Relaxed structures: R-3m Pt3Te4(0001) on Fm-3m Pt(110)

4 cells of Pt3Te4(0001) on 5 of Pt(110), with [1-210] along [001]; the film is strained by +0.5% and −1.5% in the plane and +1.1% along its normal. The learned potential PET-MAD placed the film on the substrate, for up to three pairs of terminations. DFT then relaxed up to 6 Å on each side of the interface, with the rest of the substrate held and the rest of the film rigid, and the same atoms of each slab alone.

The interface (57 Pt and 16 Te atoms), relaxed in r2SCAN+rVV10:
73
Lattice="0 3.9354 0 -13.9137 0 0 0 0 35.84" pbc="T T F"
Pt -13.903 0.002 6.61
Pt -11.12 0.002 6.61
Pt -8.338 0.002 6.61
Pt -5.555 0.002 6.61
Pt -2.772 0.002 6.61
Pt -12.515 1.969 7.788
Pt -9.732 1.969 7.788
Pt -6.95 1.969 7.788
Pt -4.167 1.969 7.788
Pt -1.384 1.969 7.788
Pt -13.91 0.002 9.288
Pt -11.127 0.002 9.288
Pt -8.345 0.002 9.288
Pt -5.562 0.002 9.288
Pt -2.779 0.002 9.288
Pt -12.52 1.968 10.673
Pt -9.738 1.968 10.673
Pt -6.955 1.968 10.673
Pt -4.172 1.968 10.673
Pt -1.389 1.968 10.673
Pt -11.131 0 12.038
Pt -8.348 0 12.038
Pt -5.566 0 12.038
Pt -2.783 0 12.038
Pt 0 0 12.038
Pt -12.503 1.968 13.441
Pt -6.957 1.968 13.438
Pt -4.179 1.968 13.434
Pt -1.386 1.968 13.405
Pt -9.738 1.968 13.451
Pt -13.89 0 14.778
Pt -8.348 0 14.829
Pt -5.577 0 14.829
Pt -2.782 0 14.793
Pt -11.11 0 14.869
Pt -12.508 1.968 16.243
Pt -4.161 1.968 16.209
Pt -1.387 1.968 16.171
Pt -9.779 1.968 16.301
Pt -6.915 1.968 16.266
Pt -8.338 0 17.463
Pt -2.771 0 17.534
Pt -0.006 0 17.475
Pt -5.514 0 17.692
Pt -11.177 0 17.789
Te -5.039 1.968 19.507
Te -11.762 1.968 19.569
Te -1.322 0 19.683
Te -8.289 0 19.937
Pt -3.688 0 20.848
Pt -0.171 1.968 20.906
Pt -10.609 0 20.999
Pt -7.11 1.968 21.085
Pt -2.499 1.968 22.323
Pt -12.935 0 22.398
Pt -5.891 0 22.468
Pt -9.449 1.968 22.505
Te -1.349 0 23.585
Te -11.787 1.968 23.642
Te -8.227 0 23.703
Te -4.726 1.968 23.667
Te -10.518 0.001 26.359
Te -3.561 0.001 26.359
Te -7.039 1.968 26.359
Te -0.083 1.968 26.359
Pt -9.345 1.966 27.758
Pt -2.388 1.966 27.758
Pt -12.823 3.934 27.758
Pt -5.866 3.934 27.758
Te -11.647 1.967 29.175
Te -4.69 1.967 29.175
Te -8.168 3.935 29.175
Te -1.211 3.935 29.175

The strained slab of R-3m Pt3Te4(0001) alone (12 Pt and 16 Te atoms), relaxed in r2SCAN+rVV10:
28
Lattice="0 3.9354 0 -13.9137 0 0 0 0 23.04" pbc="T T F"
Te -8.322 0 6.833
Te -1.365 0 6.833
Te -11.8 1.967 6.833
Te -4.843 1.967 6.833
Pt -7.135 1.967 8.058
Pt -0.178 1.967 8.058
Pt -10.613 3.935 8.058
Pt -3.657 3.935 8.058
Pt -9.44 1.967 9.522
Pt -2.483 1.967 9.522
Pt -12.918 3.935 9.522
Pt -5.961 3.935 9.522
Te -11.74 1.967 10.759
Te -4.783 1.967 10.759
Te -8.261 3.935 10.759
Te -1.304 3.935 10.759
Te -7.058 1.967 13.446
Te -0.101 1.967 13.446
Te -10.536 3.935 13.446
Te -3.579 3.935 13.446
Pt -9.363 1.965 14.844
Pt -2.406 1.965 14.844
Pt -12.841 3.933 14.844
Pt -5.884 3.933 14.844
Te -11.665 1.966 16.262
Te -4.708 1.966 16.262
Te -8.186 3.934 16.262
Te -1.229 3.934 16.262

The interface (57 Pt and 16 Te atoms), relaxed in r2SCAN+rVV10:
73
Lattice="0 3.9354 0 -13.9137 0 0 0 0 35.84" pbc="T T F"
Pt -13.903 0.002 6.651
Pt -11.12 0.002 6.651
Pt -8.338 0.002 6.651
Pt -5.555 0.002 6.651
Pt -2.772 0.002 6.651
Pt -12.515 1.969 7.829
Pt -9.732 1.969 7.829
Pt -6.95 1.969 7.829
Pt -4.167 1.969 7.829
Pt -1.384 1.969 7.829
Pt -13.91 0.002 9.329
Pt -11.127 0.002 9.329
Pt -8.345 0.002 9.329
Pt -5.562 0.002 9.329
Pt -2.779 0.002 9.329
Pt -12.52 1.968 10.714
Pt -9.738 1.968 10.714
Pt -6.955 1.968 10.714
Pt -4.172 1.968 10.714
Pt -1.389 1.968 10.714
Pt -11.131 0 12.079
Pt -8.348 0 12.079
Pt -5.566 0 12.079
Pt -2.783 0 12.079
Pt 0 0 12.079
Pt -4.178 1.968 13.449
Pt -12.528 1.968 13.491
Pt -9.747 1.968 13.48
Pt -6.974 1.968 13.482
Pt -1.38 1.968 13.466
Pt -5.587 0.001 14.834
Pt -2.772 0.001 14.808
Pt -13.897 0.001 14.889
Pt -11.143 0.001 14.873
Pt -8.375 0.001 14.885
Pt -4.201 1.969 16.205
Pt -12.566 1.969 16.343
Pt -9.711 1.969 16.314
Pt -6.959 1.969 16.271
Pt -1.391 1.969 16.256
Pt -11.13 0.001 17.512
Pt -2.806 0.001 17.48
Pt -5.567 0.001 17.599
Pt -8.304 0.002 17.751
Pt -0.083 0.002 17.79
Te -7.783 1.97 19.566
Te -0.581 1.971 19.623
Te -4.057 0.003 19.718
Te -11.057 0.003 19.987
Pt -6.388 0.003 21.124
Pt -2.923 1.971 21.099
Pt -13.347 0.003 21.236
Pt -9.878 1.971 21.261
Te -1.758 0.003 22.505
Te -5.221 1.971 22.499
Te -8.627 0.003 22.567
Te -12.207 1.971 22.685
Te -10.991 0.004 25.226
Te -4.034 0.004 25.226
Te -7.513 1.971 25.226
Te -0.556 1.971 25.226
Pt -13.286 0.004 26.467
Pt -6.329 0.004 26.467
Pt -9.808 1.972 26.467
Pt -2.851 1.972 26.467
Pt -8.632 0.003 27.949
Pt -1.675 0.003 27.949
Pt -12.111 1.97 27.949
Pt -5.154 1.97 27.949
Te -10.928 0.002 29.171
Te -3.972 0.002 29.171
Te -7.45 1.97 29.171
Te -0.493 1.97 29.171

The strained slab of R-3m Pt3Te4(0001) alone (12 Pt and 16 Te atoms), relaxed in r2SCAN+rVV10:
28
Lattice="0 3.9354 0 -13.9137 0 0 0 0 23.04" pbc="T T F"
Te -11.125 0.006 6.853
Te -4.168 0.006 6.853
Te -7.647 1.974 6.853
Te -0.69 1.974 6.852
Pt -13.429 0.006 8.253
Pt -6.472 0.006 8.253
Pt -9.95 1.974 8.253
Pt -2.993 1.974 8.253
Te -8.779 0.006 9.638
Te -1.822 0.006 9.638
Te -12.257 1.974 9.638
Te -5.3 1.974 9.638
Te -11.043 0.009 12.315
Te -4.086 0.009 12.315
Te -7.565 1.976 12.315
Te -0.608 1.976 12.315
Pt -13.338 0.009 13.556
Pt -6.381 0.009 13.556
Pt -9.86 1.977 13.556
Pt -2.903 1.977 13.556
Pt -8.684 0.008 15.038
Pt -1.727 0.008 15.038
Pt -12.163 1.976 15.038
Pt -5.206 1.976 15.038
Te -10.98 0.007 16.26
Te -4.024 0.007 16.26
Te -7.502 1.975 16.26
Te -0.545 1.975 16.26
